Relaxed surfaces of BiZn2Li3O6 (P3112)

Miller indices refer to the conventional cell with roughly a = 5.3 Å, c = 14.7 Å. A slab's termination, or an adsorbate's site, needn't be the most stable one. Unless it was free, the lattice is the bulk crystal's, which may come from another functional.

A (2-1-14) slab (15 Bi, 45 Li, 90 O and 30 Zn atoms), relaxed in r2SCAN+rVV10:
180
Lattice="9.1821 0 0 0 18.1085 0 0 0 23.2229" pbc="T T F"
O 5.704 3.223 7.097
O 8.638 9.214 7.083
O 5.47 0.372 7.333
O 2.486 0.614 7.275
Bi 4.115 1.945 7.328
Zn 7.272 2.037 7.35
O 8.757 3.318 7.339
O 2.666 3.422 7.27
Li 7.41 4.823 7.31
Li 3.959 5.01 7.309
O 8.913 6.333 7.344
O 5.761 6.511 7.348
O 2.719 6.648 7.278
Bi 1.044 7.928 7.317
O 2.461 9.439 7.273
O 5.559 9.422 7.342
Li 6.903 10.903 7.323
Li 1.13 11.005 7.321
O 5.441 12.475 7.312
O 2.395 12.662 7.274
O 5.595 15.336 7.25
O 8.675 15.412 7.294
O 2.593 15.466 7.269
Li 0.873 16.839 7.312
Li 7.27 16.863 7.308
O 8.583 0.419 7.368
Zn 1.026 2.044 7.377
Li 0.918 4.705 7.449
Zn 4.128 8.124 7.395
Zn 7.026 8.13 7.356
Li 4.211 10.787 7.448
O 8.538 12.505 7.365
Bi 4.025 13.988 7.351
Zn 0.933 14.123 7.362
Zn 7.201 14.12 7.371
Li 4.129 16.937 7.456
Zn 5.604 0.333 9.436
Zn 2.528 0.368 9.44
O 4.099 1.867 9.405
Li 8.676 3.403 9.377
O 4.167 4.923 9.442
Bi 5.683 6.372 9.424
O 1.059 7.884 9.396
Li 5.634 9.453 9.395
O 0.962 10.961 9.443
Bi 8.61 12.403 9.44
O 4.014 13.888 9.413
Li 8.667 15.444 9.407
Bi 8.655 0.351 9.452
O 1.01 1.779 9.503
O 7.134 1.8 9.492
Li 2.67 3.405 9.49
O 1.137 4.91 9.509
O 7.191 4.895 9.468
Zn 2.624 6.419 9.476
Zn 8.734 6.37 9.452
O 4.154 7.823 9.506
O 7.206 7.831 9.483
Li 2.461 9.438 9.491
O 7.094 10.94 9.473
O 4.008 10.955 9.513
Zn 2.484 12.439 9.483
Zn 5.556 12.426 9.474
O 0.947 13.875 9.5
O 7.081 13.864 9.489
Li 2.411 15.441 9.499
Li 5.727 15.396 9.521
O 0.98 16.985 9.457
O 4.021 17.005 9.498
O 7.139 16.977 9.476
Li 5.722 3.275 9.63
Li 8.62 9.289 9.635
O 5.677 6.293 11.543
O 8.624 12.317 11.537
O 5.567 0.234 11.57
O 2.531 0.251 11.601
O 8.655 0.265 11.558
Li 1.099 1.774 11.633
Li 7.164 1.822 11.617
Li 4.081 1.861 11.572
O 2.605 3.374 11.62
Bi 1.087 4.83 11.611
Zn 4.156 4.83 11.611
Zn 7.215 4.83 11.611
O 2.605 6.285 11.603
O 8.761 6.279 11.568
Li 7.164 7.838 11.606
Li 1.099 7.885 11.59
O 2.531 9.409 11.622
Zn 0.978 10.881 11.618
Bi 4.043 10.854 11.623
Zn 7.107 10.865 11.617
O 2.528 12.319 11.61
O 5.534 12.333 11.605
Li 1.02 13.884 11.611
Li 4.025 13.884 11.611
Li 7.023 13.884 11.611
O 2.528 15.45 11.613
O 5.534 15.435 11.618
Zn 0.978 16.887 11.605
Bi 4.043 16.914 11.6
Zn 7.107 16.904 11.606
O 5.677 3.367 11.68
O 8.761 3.381 11.655
Li 4.081 7.799 11.651
O 5.567 9.426 11.653
O 8.655 9.395 11.665
O 8.624 15.452 11.686
Li 8.62 0.37 13.588
Li 5.722 6.385 13.593
Li 2.461 0.222 13.731
O 4.154 1.837 13.717
O 7.206 1.829 13.74
Zn 2.624 3.241 13.747
O 1.137 4.749 13.713
Li 2.67 6.254 13.733
O 1.01 7.881 13.72
O 7.134 7.86 13.731
O 4.021 10.763 13.725
O 7.139 10.791 13.747
Li 2.411 12.327 13.724
Li 5.727 12.372 13.702
O 0.947 13.893 13.723
O 7.081 13.905 13.734
Zn 2.484 15.329 13.739
Zn 5.556 15.343 13.749
O 4.008 16.813 13.71
Li 5.634 0.207 13.828
O 1.059 1.776 13.827
Bi 5.683 3.287 13.799
Zn 8.734 3.29 13.771
O 4.167 4.737 13.781
O 7.191 4.764 13.755
Li 8.676 6.257 13.846
O 4.099 7.793 13.818
Zn 2.528 9.292 13.783
Zn 5.604 9.327 13.787
Bi 8.655 9.309 13.771
O 0.98 10.783 13.766
Li 8.667 12.324 13.816
O 4.014 13.881 13.81
Bi 8.61 15.366 13.783
O 0.962 16.808 13.78
O 7.094 16.828 13.75
Zn 4.128 1.536 15.828
Li 0.918 4.955 15.774
Zn 1.026 7.616 15.846
Li 4.129 10.832 15.767
Li 4.211 16.982 15.774
O 5.559 0.237 15.881
Zn 7.026 1.53 15.867
Bi 1.044 1.732 15.906
O 2.719 3.011 15.945
O 5.761 3.149 15.875
O 8.913 3.327 15.879
Li 3.959 4.649 15.914
Li 7.41 4.836 15.912
O 8.757 6.342 15.884
Zn 7.272 7.623 15.873
Bi 4.115 7.715 15.895
O 2.486 9.045 15.948
O 8.583 9.241 15.855
O 5.47 9.288 15.89
Li 0.873 10.929 15.911
Li 7.27 10.906 15.915
O 8.675 12.357 15.929
Zn 0.933 13.645 15.861
Zn 7.201 13.648 15.852
Bi 4.025 13.781 15.872
O 2.395 15.106 15.948
O 5.441 15.293 15.911
O 8.538 15.264 15.858
Li 1.13 16.763 15.902
Li 6.903 16.866 15.9
O 2.461 0.221 15.95
O 2.666 6.238 15.953
O 2.593 12.303 15.954
O 5.595 12.432 15.972
O 8.638 0.446 16.14
O 5.704 6.437 16.126

A (0001) slab (6 Bi, 18 Li, 36 O and 12 Zn atoms), relaxed in r2SCAN+rVV10:
72
Lattice="5.3013 0 0 0 9.1821 0 0 0 29.14" pbc="T T F"
Li 2.852 8.829 7.596
Li 2.588 5.738 7.684
Li 5.279 6.973 7.676
O 1.75 7.303 8.249
O 1.876 0.962 8.464
O 4.363 2.514 8.519
O 1.811 4.271 8.503
O 4.322 5.643 8.489
O 4.449 8.52 8.455
Zn 0.936 2.598 8.757
Bi 0.88 8.721 9.633
Bi 3.585 4.04 9.679
Zn 3.564 1.074 9.766
Zn 3.57 7.128 9.815
Zn 0.901 5.539 9.864
O 2.694 5.602 10.828
O 0.103 7.146 10.801
O 2.629 8.646 10.803
O 5.27 0.89 10.869
O 2.708 2.582 10.871
O 5.245 4.152 10.919
Li 1.786 1.165 12.046
Li 4.472 2.559 12.088
Li 1.653 3.898 12.071
Li 4.378 8.673 12.145
Li 4.473 5.562 12.185
Li 1.741 7.182 12.159
O 3.574 1.011 13.384
O 0.872 2.506 13.374
O 3.539 4.089 13.419
O 0.892 5.611 13.407
O 3.511 7.104 13.386
O 0.877 8.657 13.419
Zn 2.665 2.538 14.547
Bi 0.011 1 14.573
Zn 5.3 4.071 14.589
Bi 2.639 5.591 14.567
Zn 5.287 7.129 14.593
Zn 2.652 8.662 14.551
O 1.758 1.02 15.733
O 1.774 4.066 15.721
O 4.413 8.68 15.721
O 4.441 2.513 15.754
O 4.378 5.602 15.756
O 1.778 7.097 15.766
Li 3.479 0.97 16.955
Li 0.91 2.591 16.981
Li 3.574 4.082 16.995
Li 0.864 5.756 17.094
Li 3.48 7.15 17.052
Li 0.998 8.489 17.069
O 2.707 8.743 18.221
O 5.258 1.011 18.312
O 2.547 2.555 18.339
O 0.022 4.055 18.337
O 2.682 5.481 18.271
O 5.244 7.174 18.269
Zn 1.749 0.948 19.277
Zn 4.382 2.537 19.325
Zn 4.388 5.665 19.374
Bi 1.771 4.13 19.507
Bi 4.367 8.631 19.461
Zn 1.715 7.189 20.383
O 3.589 7.105 20.621
O 0.84 8.862 20.637
O 3.629 1.052 20.651
O 3.502 3.929 20.685
O 0.775 5.553 20.676
O 0.9 2.712 20.891
Li 0.063 1.147 21.456
Li 2.673 2.382 21.464
Li 5.1 4.238 21.544

A (2-1-13) slab (15 Bi, 45 Li, 90 O and 30 Zn atoms), relaxed in r2SCAN+rVV10 with the first 66 atoms held:
180
Lattice="9.1821 0 0 4.591 16.6954 0 0 0 26.1008" pbc="T T F"
O 4.086 9.33 11.127
O 7.164 9.35 11.089
O 10.196 9.367 11.101
Li 5.662 7.853 11.19
Li 2.546 7.807 11.275
O 4.088 6.255 11.433
O 10.197 6.286 11.421
Li 8.612 7.762 11.359
O 7.107 6.268 11.453
Zn 2.546 4.818 11.656
Bi 5.596 4.818 11.656
Zn 8.662 4.818 11.656
O 1.015 3.35 11.891
O 4.088 3.381 11.879
O 7.107 3.368 11.86
Li 2.546 1.829 12.038
Li 8.612 1.874 11.954
Li 5.662 1.783 12.123
O 1.014 0.268 12.211
O 4.086 0.306 12.185
O 7.164 0.286 12.224
Zn 7.146 15.531 12.426
Zn 10.205 15.529 12.429
Bi 13.271 15.534 12.421
O 5.594 14.077 12.635
O 11.762 14.082 12.629
O 8.671 14.085 12.665
Li 4.09 12.534 12.821
Li 7.039 12.534 12.821
Li 10.322 12.534 12.821
O 5.594 10.991 13.008
O 8.671 10.984 12.978
O 11.762 10.987 13.014
Bi 4.089 9.535 13.222
Zn 7.146 9.537 13.217
Zn 10.205 9.539 13.214
O 2.573 8.087 13.419
O 5.605 8.105 13.432
Li 10.254 6.591 13.52
O 8.677 8.067 13.458
Li 7.137 6.545 13.605
Li 4.021 6.499 13.689
O 2.516 5.005 13.783
O 5.606 5.024 13.752
O 8.679 4.992 13.764
Bi 1.005 3.555 13.987
Zn 4.071 3.555 13.987
Zn 7.137 3.555 13.987
O 2.516 2.105 14.19
O 5.606 2.087 14.222
O 8.679 2.118 14.209
Li 4.021 0.612 14.284
Li 7.137 0.566 14.368
Li 1.071 0.52 14.453
O 10.196 15.701 14.542
O 13.268 15.739 14.515
O 7.164 15.719 14.554
Zn 5.614 14.267 14.76
Bi 8.68 14.271 14.752
Zn 11.737 14.269 14.756
O 4.08 12.823 14.996
O 7.171 12.819 14.959
O 10.185 12.815 14.965
Li 5.731 11.272 15.152
Li 8.681 11.272 15.152
Li 11.63 11.272 15.152
O 10.285 5.479 7.304
O 1.036 2.597 7.451
Li 2.445 4.11 7.54
Li 8.936 4.196 7.521
O 4.108 2.764 7.61
O 7.233 2.837 7.552
Bi 8.634 1.333 7.795
Zn 5.526 1.428 7.804
Zn 2.634 1.461 7.801
Li 5.589 3.908 7.756
O 7.007 0.031 7.884
O 5.443 16.514 7.98
O 8.563 16.591 8.01
Li 7.335 14.88 8.175
Li 10.151 14.871 8.193
O 5.64 13.41 8.338
O 11.831 13.541 8.33
Li 4.219 14.95 8.329
O 8.725 13.492 8.358
Bi 4.067 12.067 8.588
Zn 7.244 12.204 8.595
Zn 10.149 12.197 8.577
O 5.491 10.581 8.728
O 11.609 10.763 8.697
O 8.6 10.652 8.807
Li 4.285 8.843 9.034
Li 7.152 8.867 8.974
Li 10.305 9.037 9.008
O 5.659 7.487 9.125
Bi 10.229 6.142 9.197
O 2.588 7.571 9.216
O 8.708 7.57 9.202
Zn 4.135 6.275 9.391
Zn 7.155 6.261 9.386
O 5.607 4.619 9.539
O 8.618 4.696 9.538
Li 3.986 3.2 9.625
O 2.582 4.64 9.568
Li 7.268 3.199 9.725
O 2.517 1.523 9.941
O 5.592 1.506 9.941
O 8.652 1.562 9.857
Li 1.115 3.056 9.893
Zn 1.018 0.071 10.075
Bi 4.065 0.099 10.094
Zn 7.106 0.101 10.096
O 7.157 15.324 10.313
O 10.179 15.335 10.303
O 13.23 15.35 10.334
Li 8.726 13.79 10.438
Li 5.779 13.732 10.548
Li 11.637 13.778 10.52
O 4.067 12.234 10.65
O 7.127 12.238 10.736
O 10.188 12.264 10.75
Zn 5.617 10.775 10.855
Bi 8.671 10.802 10.879
Zn 11.721 10.791 10.873
O 4.068 9.705 15.34
O 7.152 9.728 15.358
O 10.191 9.746 15.365
Zn 5.629 8.275 15.531
Bi 8.68 8.284 15.538
Zn 2.545 8.295 15.551
O 7.159 6.827 15.705
O 10.221 6.858 15.709
Li 2.508 5.369 15.839
Li 5.684 5.358 15.764
O 4.099 6.773 15.79
Li 8.679 5.334 15.991
O 10.207 3.765 16.075
O 4.084 3.697 16.18
O 7.074 3.723 16.185
Zn 2.503 2.25 16.291
Bi 5.587 2.258 16.329
Zn 8.667 2.326 16.308
O 4.07 0.842 16.541
Li 13.176 16.082 16.508
O 7.107 0.829 16.573
Li 10.31 15.862 16.592
O 0.931 0.821 16.657
O 8.785 14.455 16.852
O 11.875 14.538 16.865
O 5.71 14.309 16.953
Zn 7.159 12.804 17.062
Zn 10.058 12.836 17.065
Bi 4.071 13.001 17.064
Li 7.218 15.714 17.121
Li 4.154 10.009 17.348
O 5.505 11.534 17.32
O 8.604 11.563 17.333
O 11.681 11.694 17.36
Li 7.265 10.123 17.465
Li 9.984 10.172 17.478
O 8.681 8.507 17.617
O 2.597 8.392 17.734
O 5.62 8.406 17.694
Zn 7.208 6.943 17.841
Zn 10.174 6.95 17.838
Bi 4.111 6.968 17.85
O 8.7 5.678 18.027
Li 10.063 4.241 18.104
O 2.57 5.611 18.11
Li 3.754 4.08 18.168
Li 7.413 4.314 18.172
O 5.619 5.618 18.191
O 2.453 2.591 18.447
O 8.714 2.659 18.41
Zn 3.928 1.157 18.61
O 5.56 2.147 18.55
Bi 0.976 1.106 18.713
Zn 7.24 1.261 18.687
O 7.186 16.57 19.024
O 8.54 0.043 19.33

A (10-12) slab (9 Bi, 27 Li, 54 O and 18 Zn atoms), relaxed in r2SCAN+rVV10 with the first 42 atoms held:
108
Lattice="5.3013 0 0 0 17.3151 0 0 0 27.3557" pbc="T T F"
Li 2.651 1.088 11.725
Zn 3.53 3.97 11.731
Li 4.41 6.853 11.737
Zn 0 9.736 11.741
Li 0.795 12.654 11.69
Zn 1.775 15.515 11.729
O 1.77 10.726 12.341
O 3.557 16.527 12.333
O 4.425 2.176 12.417
O 0.004 4.947 12.352
O 0.87 7.912 12.435
O 2.646 13.716 12.422
Bi 0.87 3.162 13.024
Li 1.856 6.071 12.987
Zn 2.651 8.927 13.035
Zn 4.422 14.702 13.028
Li 0 0.217 13.117
Li 3.638 11.784 13.081
O 1.744 1.363 13.678
O 2.614 4.159 13.651
O 3.557 7.116 13.707
O 4.432 9.91 13.685
O 0.037 12.894 13.699
O 0.899 15.692 13.67
Li 2.651 16.839 14.227
Zn 3.526 2.349 14.324
Bi 0 8.11 14.341
Li 0.891 11.001 14.332
Bi 1.781 13.894 14.321
Li 4.314 5.2 14.379
O 0.007 3.357 14.934
O 3.527 14.871 14.942
O 4.402 0.526 15.015
O 0.88 6.329 15.006
O 1.745 9.115 14.958
O 2.644 12.09 14.982
Zn 0.879 1.536 15.623
Li 1.759 4.418 15.629
Zn 2.651 7.301 15.634
Li 3.446 10.219 15.582
Zn 4.426 13.081 15.621
Li 0 15.969 15.618
O 4.635 5.611 7.23
Zn 0.991 6.083 7.883
Li 2.358 8.956 8.053
O 2.438 7.203 8.455
O 1.914 4.404 8.601
O 3.688 10.251 8.618
O 0.292 16.003 8.657
Bi 3.628 5.5 8.996
Zn 5.264 11.179 9.214
Zn 1.8 16.971 9.238
Li 1.164 14.225 9.344
Li 2.818 2.687 9.374
Li 4.597 8.376 9.465
O 3.325 0.702 9.702
O 0.975 9.475 9.732
O 1.493 12.256 9.702
O 4.436 3.715 9.876
O 5.233 6.586 9.853
O 2.75 15.175 9.909
Bi 4.44 16.325 10.344
Zn 0.925 4.729 10.411
Li 1.694 7.429 10.42
Bi 2.623 10.597 10.401
Li 5.235 1.998 10.554
Li 3.598 13.51 10.735
O 2.687 5.751 10.983
O 4.319 11.65 11.037
O 0.803 0.043 11.071
O 1.746 2.875 11.132
O 3.57 8.84 11.119
O 0.006 14.503 11.119
O 4.416 8.387 16.199
O 0.907 14.111 16.218
O 2.648 2.491 16.261
O 1.894 16.926 16.258
O 3.465 5.549 16.368
O 5.286 11.353 16.412
Li 2.778 15.187 16.74
Zn 5.25 6.453 16.891
Zn 1.772 12.281 16.91
Bi 3.537 0.716 16.999
Li 4.465 3.655 16.987
Li 0.941 9.341 16.961
O 5.28 1.749 17.469
O 1.709 7.56 17.542
O 0.921 4.671 17.587
O 2.76 10.461 17.59
O 3.489 13.333 17.627
O 4.63 16.25 17.588
Li 3.471 8.55 17.88
Li 5.135 14.413 17.874
Li 1.759 2.775 18.111
Zn 0.871 17.313 18.063
Bi 2.565 5.768 18.354
Bi 4.438 11.502 18.355
O 2.413 0.857 18.724
O 4.269 6.925 18.719
O 0.809 12.685 18.794
O 3.64 4.104 18.933
O 0.234 9.806 18.977
Li 0.523 7.805 19.329
Zn 5.189 5.065 19.43
Zn 1.779 10.768 19.428
Li 2.466 13.325 19.409
O 1.367 6.067 20.016
O 3.271 11.716 20.055
